Relaxed crystal structures

ZnTiF6 (R-3), relaxed in r2SCAN:
{"group": "R-3", "cell": {"a": 5.147, "c": 13.513}, "sites": [["Zn", "3a", 0, 0, 0], ["Ti", "3b", 0, 0, 0.5], ["F", "18f", 0.0135, 0.4004, 0.2468]]}

ZnGeF6 (R-3), relaxed in r2SCAN:
{"group": "R-3", "cell": {"a": 4.96, "c": 13.279}, "sites": [["Zn", "3a", 0, 0, 0], ["Ge", "3b", 0, 0, 0.5], ["F", "18f", 0.0226, 0.3868, 0.2451]]}

K2Zn3O4 (C2/c), relaxed in r2SCAN:
{"group": "C2/c", "cell": {"a": 14.745, "b": 6.359, "c": 5.707, "beta": 102.75}, "sites": [["K", "8f", 0.1185, 0.1218, 0.4875], ["Zn", "4e", 0, 0.5188, 0.25], ["Zn", "8f", 0.1914, 0.3829, 0.0853], ["O", "8f", 0.0584, 0.3221, 0.0436], ["O", "8f", 0.2363, 0.376, 0.7833]]}

K2Mg2ZnO4 (C2/c), relaxed in r2SCAN:
{"group": "C2/c", "cell": {"a": 14.844, "b": 6.383, "c": 5.7, "beta": 103}, "sites": [["K", "8f", 0.1142, 0.1244, 0.4921], ["Zn", "4e", 0, 0.5185, 0.25], ["Mg", "8f", 0.1943, 0.3789, 0.0906], ["O", "8f", 0.0606, 0.3259, 0.0453], ["O", "8f", 0.2369, 0.378, 0.7865]]}

AgZn3GaS5 (P1), relaxed in r2SCAN:
{"group": "P1", "cell": {"a": 6.339, "b": 6.667, "c": 10.193, "alpha": 70.97, "beta": 90, "gamma": 89.96}, "sites": [["Ag", "1a", 0, 0, 0], ["Ag", "1a", 0.4981, 0.1329, 0.4015], ["Zn", "1a", 0.0056, 0.7866, 0.407], ["Zn", "1a", 0.0064, 0.4077, 0.1982], ["Zn", "1a", 0.497, 0.3434, 0.9973], ["Zn", "1a", 0.5087, 0.9243, 0.8072], ["Zn", "1a", 0.512, 0.5241, 0.6027], ["Zn", "1a", 1.0029, 0.596, 0.8029], ["Ga", "1a", 0.0052, 0.1915, 0.6002], ["Ga", "1a", 0.5057, 0.7268, 0.2027], ["S", "1a", 0.1007, 0.1283, 0.4016], ["S", "1a", 0.1356, 0.5154, 0.6051], ["S", "1a", 0.1349, 0.3567, 1.0011], ["S", "1a", 0.1393, 0.9303, 0.784], ["S", "1a", 0.1457, 0.7206, 0.2161], ["S", "1a", 0.6025, 0.9985, 0.0085], ["S", "1a", 0.6338, 0.6, 0.7976], ["S", "1a", 0.6369, 0.7737, 0.4], ["S", "1a", 0.6377, 0.4181, 0.1877], ["S", "1a", 0.6456, 0.1926, 0.6179]]}
